Relaxed structures: AlSb/In0.25Al0.75As0.25Sb0.75 on In0.1875Al0.8125Sb(001)

Each layer is strained to the substrate's lattice, and an alloy is one quasirandom cell.

Bulk In0.25Al0.75As0.25Sb0.75, strained in its (001) plane (12 Al, 4 As, 4 In and 12 Sb atoms), relaxed in r2SCAN+rVV10:
32
Lattice="8.8148 0 0 0 8.8148 0 0 0 12.044" pbc="T T T"
In 4.52 8.789 0.826
Al 0.082 4.45 0.899
Al 4.329 4.447 0.858
In 8.68 8.787 0.899
Sb 6.578 4.421 2.34
As 2.241 4.512 2.254
Sb 2.23 8.728 2.388
As 6.555 8.806 2.507
Al 6.494 2.133 3.813
In 2.302 2.321 3.806
Al 2.323 6.493 3.804
Al 6.492 6.68 3.81
As 4.42 6.592 5.221
Sb 8.805 6.597 5.192
As 4.503 2.206 5.313
Sb 8.725 2.204 5.292
Al 4.458 4.421 6.573
Al 4.428 8.787 6.584
Al 8.778 4.432 6.729
Al 8.805 8.778 6.739
Sb 2.244 4.48 8.099
Sb 2.245 8.733 8.139
Sb 6.578 4.417 8.199
Sb 6.58 8.807 8.245
In 2.214 2.207 9.742
Al 2.221 6.597 9.726
Al 6.6 6.572 9.744
Al 6.6 2.248 9.752
Sb 4.412 6.523 11.246
Sb 4.487 2.302 11.349
Sb 8.813 6.531 11.254
Sb 8.737 2.294 11.363

A superlattice of the two layers (41 Al, 8 As, 7 In and 40 Sb atoms), relaxed in r2SCAN:
96
Lattice="8.8148 0 0 0 8.8148 0 0 0 36.3753" pbc="T T T"
Al 4.404 8.798 0.635
Al 4.452 4.413 0.666
Al 8.781 4.422 0.846
Al 0.019 8.789 0.8
Sb 2.254 4.401 2.238
Sb 6.575 8.791 2.243
Sb 6.566 4.422 2.314
Sb 2.255 8.813 2.255
Al 2.236 2.205 3.781
Al 6.586 2.184 3.785
Al 2.237 6.602 3.779
Al 6.584 6.623 3.821
Sb 0.004 2.2 5.289
Sb 4.409 2.199 5.346
Sb 0.013 6.611 5.299
Sb 4.399 6.611 5.359
Al 0.006 0 6.834
Al 0.003 4.404 6.836
Al 4.404 0.001 6.873
Al 4.408 4.403 6.874
Sb 2.196 0.001 8.384
Sb 6.621 -0.001 8.379
Sb 2.197 4.406 8.394
Sb 6.621 4.407 8.388
Al 2.201 2.195 9.918
Al 6.614 2.199 9.915
Al 2.201 6.62 9.92
Al 6.614 6.616 9.917
Sb 0.001 2.192 11.444
Sb 4.407 2.193 11.447
Sb 0 6.626 11.45
Sb 4.408 6.625 11.454
Al 0.012 4.406 12.947
Al 4.417 0.006 13.011
Al 8.804 0.006 12.999
Al 4.393 4.406 12.963
Sb 6.62 4.401 14.447
Sb 2.194 0.006 14.527
Sb 2.191 4.409 14.502
Sb 6.619 0.015 14.568
Al 2.186 6.61 16.044
Al 6.625 6.557 16.015
Al 2.185 2.213 16.053
Al 6.626 2.269 16.059
Sb 4.4 2.31 17.544
Sb 4.42 6.522 17.509
Sb 0.003 2.301 17.618
Sb 8.797 6.531 17.58
In 4.51 8.811 19.118
Al 0.093 4.436 19.238
Al 4.315 4.434 19.157
In 8.685 8.808 19.233
As 2.249 4.51 20.592
Sb 6.567 4.402 20.65
Sb 2.24 8.726 20.718
As 6.541 0.006 20.819
In 2.305 2.317 22.147
Al 2.327 6.493 22.141
Al 6.486 6.678 22.119
Al 6.486 2.134 22.152
Sb 8.798 6.597 23.521
Sb 8.722 2.204 23.633
As 4.426 6.592 23.559
As 4.503 2.207 23.663
Al 4.459 4.424 24.926
Al 4.43 8.786 24.936
Al 8.775 4.434 25.074
Al 8.801 8.776 25.081
Sb 2.24 4.481 26.454
Sb 2.241 8.73 26.491
Sb 6.58 4.418 26.558
Sb 6.582 8.806 26.601
In 2.213 2.204 28.105
Al 6.6 2.247 28.117
Al 2.219 6.597 28.088
Al 6.6 6.573 28.108
Sb 4.412 6.526 29.614
Sb 8.812 6.534 29.624
Sb 4.488 2.299 29.722
Sb 8.734 2.292 29.735
Al 4.332 4.45 31.276
Al 0.078 4.452 31.315
In 4.52 8.787 31.258
In 8.677 8.785 31.327
As 2.239 4.512 32.67
Sb 6.578 4.427 32.772
Sb 2.227 8.725 32.826
As 6.556 8.798 32.952
Al 6.495 2.137 34.249
In 2.298 2.329 34.237
Al 2.321 6.481 34.237
Al 6.494 6.673 34.275
As 4.501 2.216 35.745
Sb 8.723 2.218 35.737
Sb 0.009 6.582 35.662
As 4.402 6.582 35.674
